Relaxed surfaces of Pd5Sn4Mg4 (P-43m)

Miller indices refer to the conventional cell with roughly a = 6.3 Å. A slab's termination, or an adsorbate's site, needn't be the most stable one. Unless it was free, the lattice is the bulk crystal's, which may come from another functional.

A (111) slab (12 Mg, 15 Pd and 12 Sn atoms), relaxed in PBEsol with the first 13 atoms held:
39
Lattice="8.9201 0 0 4.46 7.725 0 0 0 24.3803" pbc="T T F"
Mg 8.92 5.15 10.802
Mg 2.267 1.309 10.863
Mg 6.653 1.309 10.863
Mg 4.46 5.107 10.863
Pd 4.46 2.575 11.758
Pd 8.92 2.575 11.758
Pd 6.69 6.438 11.758
Pd 11.15 6.438 11.758
Sn 0 0 12.704
Sn 4.46 0.034 12.656
Sn 2.259 3.846 12.656
Sn 6.661 3.846 12.656
Pd 8.92 5.15 13.579
Mg 0 0 7.27
Mg 4.46 0.041 7.478
Mg 2.266 3.842 7.478
Mg 6.654 3.842 7.478
Pd 2.189 1.264 8.23
Pd 6.731 1.264 8.23
Pd 4.46 5.198 8.23
Pd 8.92 5.15 8.151
Sn 4.46 2.575 8.979
Sn 8.92 2.617 8.97
Sn 6.727 6.416 8.97
Sn 11.114 6.416 8.97
Pd 0 0 9.994
Mg 4.46 2.575 14.305
Mg 8.92 2.513 14.469
Mg 6.636 6.469 14.469
Mg 11.204 6.469 14.469
Pd 0 0 15.438
Pd 6.709 3.874 15.394
Pd 11.131 3.874 15.394
Pd 8.92 7.703 15.394
Sn 2.224 1.284 16.246
Sn 6.696 1.284 16.246
Sn 4.46 5.157 16.246
Sn 8.92 5.15 16.324
Pd 4.46 2.575 16.794

A (111) slab (24 Mg, 30 Pd and 24 Sn atoms), relaxed in PBEsol with the first 28 atoms held:
78
Lattice="8.9201 0 0 0 15.4501 0 0 0 25.2448" pbc="T T F"
Pd 4.46 2.575 10.802
Pd 0 10.3 10.802
Mg 2.193 1.266 11.727
Mg 6.727 1.266 11.727
Mg 0 5.15 11.666
Mg 4.46 5.193 11.727
Mg 2.267 8.991 11.727
Mg 6.653 8.991 11.727
Mg 0 12.918 11.727
Mg 4.46 12.875 11.666
Pd 0 0 12.622
Pd 4.46 0 12.622
Pd 2.23 3.863 12.622
Pd 6.69 3.863 12.622
Pd 0 7.725 12.622
Pd 4.46 7.725 12.622
Pd 2.23 11.588 12.622
Pd 6.69 11.588 12.622
Sn 0 2.541 13.521
Sn 2.259 6.454 13.521
Sn 6.661 6.454 13.521
Sn 4.46 10.266 13.521
Sn 2.201 14.179 13.521
Sn 6.719 14.179 13.521
Sn 4.46 2.575 13.569
Sn 0 10.3 13.569
Pd 0 5.15 14.443
Pd 4.46 12.875 14.443
Pd 0 15.442 7.49
Mg 4.46 2.564 8.102
Mg 0 10.307 8.107
Mg 0 2.565 8.176
Mg 2.236 14.162 8.18
Mg 6.685 14.162 8.18
Mg 2.269 6.454 8.35
Mg 6.651 6.454 8.35
Mg 4.46 10.262 8.354
Pd 2.249 1.286 9.033
Pd 6.671 1.286 9.033
Pd 0 5.144 9.018
Pd 0 12.863 9.027
Pd 4.46 12.874 9.027
Pd 4.46 5.087 9.099
Pd 2.185 9.045 9.097
Pd 6.735 9.045 9.097
Sn 2.18 3.853 9.821
Sn 6.741 3.853 9.821
Sn 0 7.676 9.831
Sn 4.46 7.722 9.843
Sn 2.253 11.633 9.826
Sn 6.667 11.633 9.826
Sn 4.46 15.409 9.819
Sn 0 0.001 9.992
Mg 0 0.005 15.181
Mg 4.46 0.049 15.335
Mg 2.269 3.81 15.331
Mg 6.651 3.81 15.331
Mg 4.46 7.724 15.32
Mg 0 7.786 15.326
Mg 2.173 11.589 15.33
Mg 6.747 11.589 15.33
Pd 2.198 6.412 16.213
Pd 6.722 6.412 16.213
Pd 4.46 10.336 16.212
Pd 4.46 2.55 16.294
Pd 0 2.599 16.259
Pd 0 10.326 16.276
Pd 2.246 14.163 16.261
Pd 6.674 14.163 16.261
Sn 4.46 5.17 16.956
Sn 2.249 8.999 16.967
Sn 6.671 8.999 16.967
Sn 2.235 1.295 17.108
Sn 6.685 1.295 17.108
Sn 0 12.875 17.109
Sn 0 5.163 17.205
Sn 4.46 12.869 17.194
Pd 0 0.008 17.67

A (110) slab (12 Mg, 15 Pd and 12 Sn atoms), relaxed in PBEsol with the first 13 atoms held:
39
Lattice="6.3075 0 0 0 8.9201 0 0 0 25.5075" pbc="T T F"
Sn 1.597 4.46 11.628
Mg 4.704 4.46 11.62
Sn 1.597 0 11.687
Mg 4.704 0 11.695
Pd 0 2.23 11.657
Pd 0 6.69 11.657
Pd 3.154 0 13.887
Mg 1.603 2.193 13.887
Sn 4.71 2.201 13.887
Pd 0 4.46 13.887
Pd 3.154 4.46 13.887
Mg 1.603 6.727 13.887
Sn 4.71 6.719 13.887
Sn 1.598 0 7.091
Mg 4.71 0 7.187
Sn 1.49 4.46 7.184
Mg 4.804 4.46 7.277
Pd 0.075 2.19 7.375
Pd 0.075 6.73 7.375
Pd 0.033 0 9.447
Pd 3.141 0 9.376
Sn 4.71 2.262 9.447
Pd 3.13 4.46 9.359
Sn 4.71 6.658 9.447
Mg 1.633 2.267 9.477
Mg 1.633 6.653 9.477
Mg 4.706 0 16.029
Sn 1.606 0 16.092
Pd 6.302 2.248 16.126
Mg 4.717 4.46 16.145
Pd 6.302 6.672 16.126
Sn 1.624 4.46 16.176
Pd 6.242 0 18.189
Pd 3.202 0 18.26
Mg 1.627 2.23 18.314
Pd 3.262 4.46 18.276
Mg 1.627 6.69 18.314
Sn 4.708 2.216 18.374
Sn 4.708 6.704 18.374

A (221) slab (20 Mg, 25 Pd and 20 Sn atoms), relaxed in PBEsol with the first 22 atoms held:
65
Lattice="8.9201 0 0 4.46 13.3801 0 0 0 24.8697" pbc="T T F"
Pd 4.46 5.947 10.883
Pd 8.92 5.947 10.883
Mg 4.46 0.731 11.365
Mg 8.92 0.706 11.436
Sn 6.661 7.414 11.402
Sn 11.179 7.414 11.402
Pd 2.23 2.23 11.935
Pd 6.69 2.23 11.935
Pd 8.92 8.92 11.935
Sn 4.46 3.746 12.44
Sn 8.92 3.726 12.495
Mg 6.653 10.432 12.469
Mg 11.188 10.432 12.469
Pd 4.46 11.893 12.986
Pd 8.92 11.893 12.986
Mg 4.46 6.678 13.467
Mg 8.92 6.653 13.538
Sn 6.661 13.361 13.505
Sn 11.179 13.361 13.505
Pd 4.46 1.487 14.037
Pd 6.69 8.177 14.037
Pd 11.15 8.177 14.037
Mg 8.919 2.3 7.306
Mg 4.459 2.393 7.526
Pd 2.192 3.79 7.936
Pd 6.727 3.79 7.936
Pd 4.46 10.514 8.049
Sn 4.459 5.238 8.212
Sn 8.92 5.317 8.188
Mg 6.69 11.94 8.379
Mg 11.149 11.94 8.377
Pd 4.46 0.023 8.836
Pd 8.92 0.034 8.818
Sn 2.247 1.468 9.27
Sn 6.672 1.469 9.269
Mg 4.462 8.14 9.279
Mg 8.921 8.148 9.258
Pd 8.92 3.021 9.895
Pd 6.704 9.664 9.9
Pd 11.137 9.664 9.899
Sn 8.92 11.148 10.268
Mg 2.28 4.506 10.439
Mg 6.641 4.507 10.44
Sn 4.459 11.153 10.463
Mg 2.206 3.035 14.539
Mg 6.715 3.036 14.538
Sn 4.46 9.686 14.513
Sn 8.92 9.678 14.624
Pd 4.46 4.479 15.124
Pd 8.92 4.497 15.125
Sn 2.232 5.904 15.618
Sn 6.686 5.905 15.62
Mg 4.46 12.635 15.596
Mg 8.921 12.61 15.594
Pd 4.458 7.427 15.976
Pd 2.256 0.749 16.087
Pd 6.665 0.748 16.088
Sn 8.92 2.153 16.433
Sn 4.461 2.237 16.692
Mg 6.709 8.897 16.673
Mg 11.128 8.898 16.673
Pd 4.459 10.376 17.065
Pd 8.919 10.491 17.114
Sn 6.657 11.846 17.515
Sn 11.18 11.846 17.517

A (100) slab (8 Mg, 10 Pd and 8 Sn atoms), relaxed in PBEsol with the first 10 atoms held:
26
Lattice="6.3075 0 0 0 6.3075 0 0 0 26.9349" pbc="T T F"
Sn 1.597 1.597 11.911
Mg 4.704 1.603 11.917
Mg 1.603 4.704 11.917
Sn 4.71 4.71 11.911
Pd 0 0 13.467
Pd 3.154 3.154 13.467
Mg 1.603 1.603 15.018
Sn 4.71 1.597 15.024
Sn 1.597 4.71 15.024
Mg 4.704 4.704 15.018
Pd 0 0 7.464
Sn 4.68 1.627 8.698
Sn 1.627 4.68 8.698
Mg 1.639 1.639 8.751
Mg 4.668 4.668 8.751
Pd 3.154 0 10.285
Pd 0 3.154 10.285
Pd 0 0 10.366
Pd 3.154 0 16.634
Pd 0 3.154 16.634
Pd 0 0 16.732
Sn 1.601 1.601 18.214
Mg 4.686 1.622 18.159
Mg 1.622 4.686 18.159
Sn 4.707 4.707 18.214
Pd 3.154 3.154 19.563
